Relaxed structures: Pnma SrH2(100) on Pnma TlAgTe(100)

4 cells of SrH2(100) on 3 of TlAgTe(100), with [010] along [001]; the film is strained by +2.2% and +0.4% in the plane and −0.5% along its normal. The learned potential PET-MAD placed the film on the substrate, for up to three pairs of terminations. DFT then relaxed up to 6 Å on each side of the interface, with the rest of the substrate held and the rest of the film rigid, and the same atoms of each slab alone.

The interface (36 Ag, 96 H, 48 Sr, 36 Te and 36 Tl atoms), relaxed in r2SCAN+rVV10:
252
Lattice="0 7.8303 0 -14.6275 0 0 0 0 57.6" pbc="T T F"
Tl -10.971 6.423 6.614
Tl -6.095 6.423 6.614
Tl -1.22 6.423 6.614
Te -10.968 3.125 7.594
Te -6.093 3.125 7.594
Te -1.217 3.125 7.594
Ag -13.406 4.344 8.095
Ag -8.53 4.344 8.095
Ag -3.654 4.344 8.095
Te -13.407 7.063 8.89
Te -8.531 7.063 8.89
Te -3.655 7.063 8.89
Ag -10.967 0.798 9.142
Ag -6.091 0.798 9.142
Ag -1.216 0.798 9.142
Tl -13.4 2.49 10.487
Tl -8.524 2.49 10.487
Tl -3.649 2.49 10.487
Tl -10.968 5.238 10.622
Tl -6.092 5.238 10.622
Tl -1.216 5.238 10.622
Ag -13.409 7.191 11.949
Ag -8.533 7.191 11.949
Ag -3.657 7.191 11.949
Te -10.971 0.816 12.137
Te -6.095 0.816 12.137
Te -1.219 0.816 12.137
Te -13.409 4.731 13.272
Te -8.533 4.731 13.272
Te -3.657 4.731 13.272
Ag -10.971 3.276 13.46
Ag -6.095 3.276 13.46
Ag -1.219 3.276 13.46
Tl -13.409 1.366 14.777
Tl -8.533 1.366 14.777
Tl -3.657 1.366 14.777
Tl -10.971 6.464 14.994
Tl -6.095 6.464 14.994
Tl -1.219 6.464 14.994
Ag -13.409 4.554 16.311
Ag -8.533 4.554 16.311
Ag -3.657 4.554 16.311
Te -10.971 3.099 16.499
Te -6.095 3.099 16.499
Te -1.219 3.099 16.499
Te -13.409 7.014 17.634
Te -8.533 7.014 17.634
Te -3.657 7.014 17.634
Ag -10.971 0.639 17.823
Ag -6.095 0.639 17.823
Ag -1.219 0.639 17.823
Tl -13.409 2.549 19.139
Tl -8.533 2.549 19.139
Tl -3.657 2.549 19.139
Tl -10.971 5.281 19.357
Tl -6.095 5.281 19.357
Tl -1.219 5.281 19.357
Ag -13.409 7.191 20.673
Ag -8.533 7.191 20.673
Ag -3.657 7.191 20.673
Te -10.971 0.816 20.862
Te -6.095 0.816 20.862
Te -1.219 0.816 20.862
Te -13.409 4.731 21.997
Te -8.533 4.731 21.997
Te -3.657 4.731 21.997
Ag -10.971 3.276 22.185
Ag -6.095 3.276 22.185
Ag -1.219 3.276 22.185
Tl -13.409 1.366 23.502
Tl -8.533 1.366 23.502
Tl -3.657 1.366 23.502
Tl -10.971 6.464 23.719
Tl -6.095 6.464 23.719
Tl -1.219 6.464 23.719
Ag -13.409 4.554 25.036
Ag -8.533 4.554 25.036
Ag -3.657 4.554 25.036
Te -10.971 3.099 25.224
Te -6.095 3.099 25.224
Te -1.219 3.099 25.224
Te -13.409 7.014 26.359
Te -8.533 7.014 26.359
Te -3.657 7.014 26.359
Ag -10.971 0.639 26.547
Ag -6.095 0.639 26.547
Ag -1.219 0.639 26.547
Tl -8.41 2.567 27.817
Tl -13.795 2.694 27.88
Tl -3.629 3.045 27.955
Tl -11.175 4.628 28.21
Tl -6.252 5.416 28.19
Tl -1.046 5.55 28.602
Ag -9.692 7.081 28.884
Ag -12.797 6.994 29.18
Ag -3.767 6.886 29.332
Te -5.849 1.102 29.453
Te -11.189 1.495 29.505
Te -1.405 1.023 29.632
Te -8.622 5.032 30.493
Te -13.216 5.088 31.174
Tl -8.332 0.36 31.277
Ag -6.389 3.366 31.296
Ag -1.083 3.491 31.327
Te -3.757 4.841 31.282
Ag -10.772 3.502 31.562
Tl -13.758 0.888 31.692
Tl -3.71 1.427 31.696
H -7.15 3.023 32.893
H -0.517 3.036 33.007
H -7.407 7.302 33.223
H -0.246 7.376 33.231
H -10.344 3.151 33.265
H -10.198 7.275 33.574
H -2.926 7.321 33.749
Sr -8.767 5.289 33.9
Sr -1.591 5.347 34.047
Sr -8.778 1.32 34.28
Sr -12.689 3.264 34.288
Sr -12.55 7.084 34.251
Sr -5.203 7.189 34.332
Sr -1.541 1.283 34.44
Sr -5.132 3.314 34.39
H -2.819 3.289 34.485
H -13.88 5.213 34.843
H -6.492 5.222 34.808
H -13.746 1.253 34.895
H -6.434 1.359 34.929
H -10.961 5.153 35.421
H -10.938 1.407 35.61
H -3.747 5.378 35.624
H -3.766 1.224 35.749
H -8.348 3.362 35.815
H -8.302 7.181 35.934
H -0.988 7.138 36.03
H -0.738 3.222 36.071
H -12.723 3.295 36.709
H -12.717 7.155 36.674
H -5.48 7.179 36.742
H -5.437 3.31 36.763
Sr -14.024 1.31 37.33
Sr -6.698 1.321 37.333
Sr -3.057 3.29 37.323
Sr -14.101 5.222 37.29
Sr -6.782 5.248 37.268
Sr -10.416 3.305 37.375
Sr -10.402 7.198 37.376
Sr -3.138 7.175 37.422
H -9.072 1.34 37.934
H -1.76 1.309 37.935
H -9.101 5.245 37.982
H -1.782 5.23 37.991
H -11.959 1.337 38.747
H -4.646 1.337 38.747
H -11.959 5.252 38.747
H -4.646 5.252 38.747
H -14.577 3.267 39.06
H -7.263 3.267 39.06
H -14.577 7.182 39.06
H -7.263 7.182 39.06
H -10.133 3.284 39.828
H -2.819 3.284 39.828
H -10.133 7.199 39.828
H -2.819 7.199 39.828
Sr -8.807 1.33 40.415
Sr -1.494 1.33 40.415
Sr -8.807 5.245 40.415
Sr -1.494 5.245 40.415
Sr -12.464 3.288 40.537
Sr -5.15 3.288 40.537
Sr -12.464 7.203 40.537
Sr -5.15 7.203 40.537
H -13.788 1.326 41.123
H -6.474 1.326 41.123
H -13.788 5.241 41.123
H -6.474 5.241 41.123
H -10.918 1.311 41.891
H -3.604 1.311 41.891
H -10.918 5.226 41.891
H -3.604 5.226 41.891
H -8.303 3.299 42.204
H -0.99 3.299 42.204
H -8.303 7.215 42.204
H -0.99 7.215 42.204
H -12.746 3.283 42.973
H -5.432 3.283 42.973
H -12.746 7.198 42.973
H -5.432 7.198 42.973
Sr -14.07 1.321 43.559
Sr -6.756 1.321 43.559
Sr -14.07 5.237 43.559
Sr -6.756 5.237 43.559
Sr -10.412 3.279 43.682
Sr -3.098 3.279 43.682
Sr -10.412 7.194 43.682
Sr -3.098 7.194 43.682
H -9.089 1.327 44.268
H -1.775 1.327 44.268
H -9.089 5.242 44.268
H -1.775 5.242 44.268
H -11.959 1.337 45.036
H -4.646 1.337 45.036
H -11.959 5.252 45.036
H -4.646 5.252 45.036
H -14.577 3.267 45.349
H -7.263 3.267 45.349
H -14.577 7.182 45.349
H -7.263 7.182 45.349
H -10.137 3.283 46.09
H -2.823 3.283 46.09
H -10.137 7.199 46.09
H -2.823 7.199 46.09
Sr -8.843 1.324 46.735
Sr -1.529 1.324 46.735
Sr -8.843 5.239 46.735
Sr -1.529 5.239 46.735
Sr -12.458 3.281 46.809
Sr -5.144 3.281 46.809
Sr -12.458 7.196 46.809
Sr -5.144 7.196 46.809
H -13.806 1.323 47.368
H -6.493 1.323 47.368
H -13.806 5.238 47.368
H -6.493 5.238 47.368
H -10.964 1.326 48.161
H -3.651 1.326 48.161
H -10.964 5.241 48.161
H -3.651 5.241 48.161
H -8.321 3.282 48.539
H -1.007 3.282 48.539
H -8.321 7.197 48.539
H -1.007 7.197 48.539
H -12.818 3.277 49.204
H -5.504 3.277 49.204
H -12.818 7.193 49.204
H -5.504 7.193 49.204
Sr -14.019 1.321 49.772
Sr -6.705 1.321 49.772
Sr -14.019 5.236 49.772
Sr -6.705 5.236 49.772
Sr -10.514 3.283 50.13
Sr -3.201 3.283 50.13
Sr -10.514 7.198 50.13
Sr -3.201 7.198 50.13
H -8.957 1.328 50.699
H -1.643 1.328 50.699
H -8.957 5.243 50.699
H -1.643 5.243 50.699
H -11.9 1.324 51.005
H -4.587 1.324 51.005
H -11.9 5.239 51.005
H -4.587 5.239 51.005

The strained slab of Pnma SrH2(100) alone (96 H and 48 Sr atoms), relaxed in r2SCAN+rVV10:
144
Lattice="0 7.8303 0 -14.6275 0 0 0 0 32" pbc="T T F"
H -7.321 3.289 7.058
H -0.009 3.291 7.059
H -7.322 7.205 7.058
H -0.009 7.207 7.059
H -10.26 3.289 7.341
H -2.946 3.292 7.338
H -10.26 7.204 7.342
H -2.946 7.206 7.337
Sr -8.71 1.331 7.933
Sr -1.397 1.333 7.933
Sr -8.709 5.246 7.933
Sr -1.396 5.249 7.933
Sr -12.511 3.291 8.287
Sr -5.196 3.29 8.287
Sr -12.511 7.207 8.287
Sr -5.197 7.206 8.286
H -13.718 1.334 8.837
H -6.404 1.333 8.837
H -13.718 5.249 8.837
H -6.404 5.248 8.837
H -10.9 1.332 9.501
H -3.588 1.335 9.501
H -10.9 5.247 9.501
H -3.588 5.249 9.502
H -8.252 3.291 9.868
H -0.938 3.292 9.868
H -8.252 7.205 9.868
H -0.937 7.207 9.868
H -12.721 3.292 10.682
H -5.408 3.292 10.682
H -12.721 7.207 10.681
H -5.407 7.207 10.681
Sr -14.068 1.333 11.249
Sr -6.755 1.333 11.249
Sr -14.069 5.249 11.249
Sr -6.755 5.248 11.249
Sr -10.378 3.291 11.332
Sr -3.064 3.292 11.332
Sr -10.377 7.206 11.332
Sr -3.064 7.207 11.332
H -9.079 1.333 11.941
H -1.765 1.333 11.941
H -9.079 5.248 11.942
H -1.765 5.249 11.942
H -11.957 1.348 12.698
H -4.644 1.348 12.698
H -11.957 5.263 12.698
H -4.644 5.263 12.698
H -14.575 3.277 13.011
H -7.261 3.277 13.011
H -14.575 7.192 13.011
H -7.261 7.192 13.011
H -10.13 3.295 13.78
H -2.817 3.295 13.78
H -10.13 7.21 13.78
H -2.817 7.21 13.78
Sr -8.805 1.341 14.366
Sr -1.492 1.341 14.366
Sr -8.805 5.256 14.366
Sr -1.492 5.256 14.366
Sr -12.462 3.298 14.488
Sr -5.148 3.298 14.488
Sr -12.462 7.214 14.488
Sr -5.148 7.214 14.488
H -13.786 1.337 15.074
H -6.472 1.337 15.074
H -13.786 5.252 15.074
H -6.472 5.252 15.074
H -10.916 1.322 15.842
H -3.602 1.322 15.842
H -10.916 5.237 15.842
H -3.602 5.237 15.842
H -8.301 3.31 16.155
H -0.987 3.31 16.155
H -8.301 7.225 16.155
H -0.987 7.225 16.155
H -12.744 3.294 16.924
H -5.43 3.294 16.924
H -12.744 7.209 16.924
H -5.43 7.209 16.924
Sr -14.068 1.332 17.51
Sr -6.754 1.332 17.51
Sr -14.068 5.247 17.51
Sr -6.754 5.247 17.51
Sr -10.409 3.29 17.633
Sr -3.096 3.29 17.633
Sr -10.409 7.205 17.633
Sr -3.096 7.205 17.633
H -9.087 1.338 18.219
H -1.773 1.338 18.219
H -9.087 5.253 18.219
H -1.773 5.253 18.219
H -11.957 1.348 18.987
H -4.644 1.348 18.987
H -11.957 5.263 18.987
H -4.644 5.263 18.987
H -14.575 3.277 19.3
H -7.261 3.277 19.3
H -14.575 7.192 19.3
H -7.261 7.192 19.3
H -10.135 3.294 20.041
H -2.821 3.294 20.041
H -10.135 7.209 20.041
H -2.821 7.209 20.041
Sr -8.841 1.335 20.686
Sr -1.527 1.335 20.686
Sr -8.841 5.25 20.686
Sr -1.527 5.25 20.686
Sr -12.456 3.291 20.76
Sr -5.142 3.291 20.76
Sr -12.456 7.206 20.76
Sr -5.142 7.206 20.76
H -13.804 1.334 21.319
H -6.491 1.334 21.319
H -13.804 5.249 21.319
H -6.491 5.249 21.319
H -10.962 1.337 22.113
H -3.648 1.337 22.113
H -10.962 5.252 22.113
H -3.648 5.252 22.113
H -8.319 3.292 22.49
H -1.005 3.292 22.49
H -8.319 7.207 22.49
H -1.005 7.207 22.49
H -12.816 3.288 23.156
H -5.502 3.288 23.156
H -12.816 7.203 23.156
H -5.502 7.203 23.156
Sr -14.017 1.331 23.723
Sr -6.703 1.331 23.723
Sr -14.017 5.247 23.723
Sr -6.703 5.247 23.723
Sr -10.512 3.293 24.081
Sr -3.199 3.293 24.081
Sr -10.512 7.208 24.081
Sr -3.199 7.208 24.081
H -8.955 1.339 24.65
H -1.641 1.339 24.65
H -8.955 5.254 24.65
H -1.641 5.254 24.65
H -11.898 1.334 24.956
H -4.585 1.334 24.956
H -11.898 5.25 24.956
H -4.585 5.25 24.956

The interface (36 Ag, 96 H, 48 Sr, 36 Te and 36 Tl atoms), relaxed in r2SCAN+rVV10:
252
Lattice="0 7.8303 0 -14.6275 0 0 0 0 60.48" pbc="T T F"
Tl -13.401 1.157 7.669
Tl -8.525 1.157 7.669
Tl -3.649 1.157 7.669
Te -10.966 3.034 8.954
Te -6.09 3.034 8.954
Te -1.214 3.034 8.954
Ag -13.402 4.355 9.352
Ag -8.526 4.355 9.352
Ag -3.65 4.355 9.352
Te -13.412 6.974 10.23
Te -8.536 6.974 10.23
Te -3.66 6.974 10.23
Ag -10.974 0.621 10.387
Ag -6.098 0.621 10.387
Ag -1.222 0.621 10.387
Tl -13.403 2.476 11.865
Tl -8.527 2.476 11.865
Tl -3.651 2.476 11.865
Tl -10.971 5.265 11.907
Tl -6.095 5.265 11.907
Tl -1.219 5.265 11.907
Ag -13.409 7.191 13.271
Ag -8.533 7.191 13.271
Ag -3.657 7.191 13.271
Te -10.971 0.816 13.46
Te -6.095 0.816 13.46
Te -1.219 0.816 13.46
Te -13.409 4.731 14.595
Te -8.533 4.731 14.595
Te -3.657 4.731 14.595
Ag -10.971 3.276 14.783
Ag -6.095 3.276 14.783
Ag -1.219 3.276 14.783
Tl -13.409 1.366 16.099
Tl -8.533 1.366 16.099
Tl -3.657 1.366 16.099
Tl -10.971 6.464 16.317
Tl -6.095 6.464 16.317
Tl -1.219 6.464 16.317
Ag -13.409 4.554 17.634
Ag -8.533 4.554 17.634
Ag -3.657 4.554 17.634
Te -10.971 3.099 17.822
Te -6.095 3.099 17.822
Te -1.219 3.099 17.822
Te -13.409 7.014 18.957
Te -8.533 7.014 18.957
Te -3.657 7.014 18.957
Ag -10.971 0.639 19.145
Ag -6.095 0.639 19.145
Ag -1.219 0.639 19.145
Tl -13.409 2.549 20.462
Tl -8.533 2.549 20.462
Tl -3.657 2.549 20.462
Tl -10.971 5.281 20.679
Tl -6.095 5.281 20.679
Tl -1.219 5.281 20.679
Ag -13.409 7.191 21.996
Ag -8.533 7.191 21.996
Ag -3.657 7.191 21.996
Te -10.971 0.816 22.184
Te -6.095 0.816 22.184
Te -1.219 0.816 22.184
Te -13.409 4.731 23.319
Te -8.533 4.731 23.319
Te -3.657 4.731 23.319
Ag -10.971 3.276 23.508
Ag -6.095 3.276 23.508
Ag -1.219 3.276 23.508
Tl -13.409 1.366 24.824
Tl -8.533 1.366 24.824
Tl -3.657 1.366 24.824
Tl -10.971 6.464 25.042
Tl -6.095 6.464 25.042
Tl -1.219 6.464 25.042
Ag -13.409 4.554 26.358
Ag -8.533 4.554 26.358
Ag -3.657 4.554 26.358
Te -10.971 3.099 26.547
Te -6.095 3.099 26.547
Te -1.219 3.099 26.547
Te -13.409 7.014 27.682
Te -8.533 7.014 27.682
Te -3.657 7.014 27.682
Ag -10.971 0.639 27.87
Ag -6.095 0.639 27.87
Ag -1.219 0.639 27.87
Tl -3.644 2.538 29.181
Tl -13.462 2.587 29.246
Tl -8.536 2.591 29.204
Tl -6.088 5.326 29.265
Tl -11.063 5.376 29.351
Tl -1.159 5.392 29.367
Te -11.022 0.907 30.776
Ag -8.572 7.124 30.75
Ag -3.66 7.226 30.754
Te -6.13 0.821 30.852
Te -1.192 0.829 30.908
Ag -13.407 7.175 31.231
Ag -6.158 3.417 31.772
Ag -1.16 3.445 31.864
Ag -11.115 3.476 31.871
Te -3.699 4.688 31.982
Te -8.568 4.671 32.191
Te -13.47 4.713 32.619
Tl -6.135 6.571 33.295
Tl -10.735 6.932 33.282
Tl -1.673 6.76 33.453
H -2.752 0.723 34.866
H -10.023 0.777 34.93
H -2.794 4.899 35.119
H -12.925 0.742 35.222
H -5.629 0.847 35.222
H -10.333 4.874 35.202
H -5.681 4.81 35.355
Sr -4.137 2.846 35.74
Sr -11.512 2.799 35.88
Sr -8.045 4.788 36.095
Sr -4.144 6.739 36.08
Sr -0.554 0.848 36.213
Sr -7.874 0.874 36.195
Sr -0.602 4.773 36.157
H -12.88 4.763 36.331
Sr -11.527 6.728 36.322
H -1.832 2.807 36.629
H -9.163 2.802 36.671
H -1.797 6.74 36.764
H -9.11 6.775 36.779
H -13.674 2.592 37.41
H -6.292 2.768 37.35
H -6.318 6.804 37.433
H -13.734 6.922 37.552
H -10.98 0.933 37.817
H -3.666 0.892 37.754
H -3.659 4.763 37.798
H -10.785 4.801 37.976
H -8.08 4.768 38.531
H -0.797 4.753 38.546
H -8.105 0.883 38.58
H -0.85 0.881 38.602
Sr -9.46 2.836 39.146
Sr -2.162 2.822 39.121
Sr -5.769 0.881 39.249
Sr -13.069 4.758 39.164
Sr -5.776 4.767 39.222
Sr -9.394 6.725 39.207
Sr -2.096 6.729 39.183
Sr -13.131 0.888 39.29
H -11.78 2.825 39.843
H -4.468 2.826 39.847
H -11.769 6.746 39.769
H -4.455 6.736 39.804
H -7.335 2.837 40.602
H -0.021 2.837 40.602
H -7.335 6.752 40.602
H -0.021 6.752 40.602
H -9.952 0.851 40.916
H -2.638 0.851 40.916
H -9.952 4.766 40.916
H -2.638 4.766 40.916
H -12.822 0.869 41.684
H -5.508 0.869 41.684
H -12.822 4.784 41.684
H -5.508 4.784 41.684
Sr -11.497 2.83 42.27
Sr -4.183 2.83 42.27
Sr -11.497 6.745 42.27
Sr -4.183 6.745 42.27
Sr -7.839 0.872 42.392
Sr -0.525 0.872 42.392
Sr -7.839 4.788 42.392
Sr -0.525 4.788 42.392
H -9.163 2.826 42.979
H -1.85 2.826 42.979
H -9.163 6.741 42.979
H -1.85 6.741 42.979
H -13.607 2.811 43.746
H -6.293 2.811 43.746
H -13.607 6.726 43.746
H -6.293 6.726 43.746
H -10.992 0.884 44.06
H -3.679 0.884 44.06
H -10.992 4.799 44.06
H -3.679 4.799 44.06
H -8.121 0.868 44.829
H -0.807 0.868 44.829
H -8.121 4.783 44.829
H -0.807 4.783 44.829
Sr -9.445 2.821 45.414
Sr -2.132 2.821 45.414
Sr -9.445 6.736 45.414
Sr -2.132 6.736 45.414
Sr -13.101 0.864 45.538
Sr -5.787 0.864 45.538
Sr -13.101 4.779 45.538
Sr -5.787 4.779 45.538
H -11.778 2.827 46.123
H -4.464 2.827 46.123
H -11.778 6.742 46.123
H -4.464 6.742 46.123
H -7.335 2.837 46.891
H -0.021 2.837 46.891
H -7.335 6.752 46.891
H -0.021 6.752 46.891
H -9.952 0.851 47.205
H -2.638 0.851 47.205
H -9.952 4.766 47.205
H -2.638 4.766 47.205
H -12.826 0.868 47.945
H -5.512 0.868 47.945
H -12.826 4.783 47.945
H -5.512 4.783 47.945
Sr -11.532 2.824 48.59
Sr -4.218 2.824 48.59
Sr -11.532 6.739 48.59
Sr -4.218 6.739 48.59
Sr -7.833 0.865 48.665
Sr -0.52 0.865 48.665
Sr -7.833 4.78 48.665
Sr -0.52 4.78 48.665
H -9.182 2.823 49.223
H -1.868 2.823 49.223
H -9.182 6.738 49.223
H -1.868 6.738 49.223
H -13.653 2.826 50.017
H -6.34 2.826 50.017
H -13.653 6.741 50.017
H -6.34 6.741 50.017
H -11.01 0.866 50.395
H -3.696 0.866 50.395
H -11.01 4.782 50.395
H -3.696 4.782 50.395
H -8.194 0.862 51.06
H -0.88 0.862 51.06
H -8.194 4.777 51.06
H -0.88 4.777 51.06
Sr -9.394 2.821 51.628
Sr -2.08 2.821 51.628
Sr -9.394 6.736 51.628
Sr -2.08 6.736 51.628
Sr -13.204 0.867 51.986
Sr -5.89 0.867 51.986
Sr -13.204 4.782 51.986
Sr -5.89 4.782 51.986
H -11.646 2.828 52.554
H -4.332 2.828 52.554
H -11.646 6.743 52.554
H -4.332 6.743 52.554
H -14.59 2.824 52.86
H -7.276 2.824 52.86
H -14.59 6.739 52.86
H -7.276 6.739 52.86
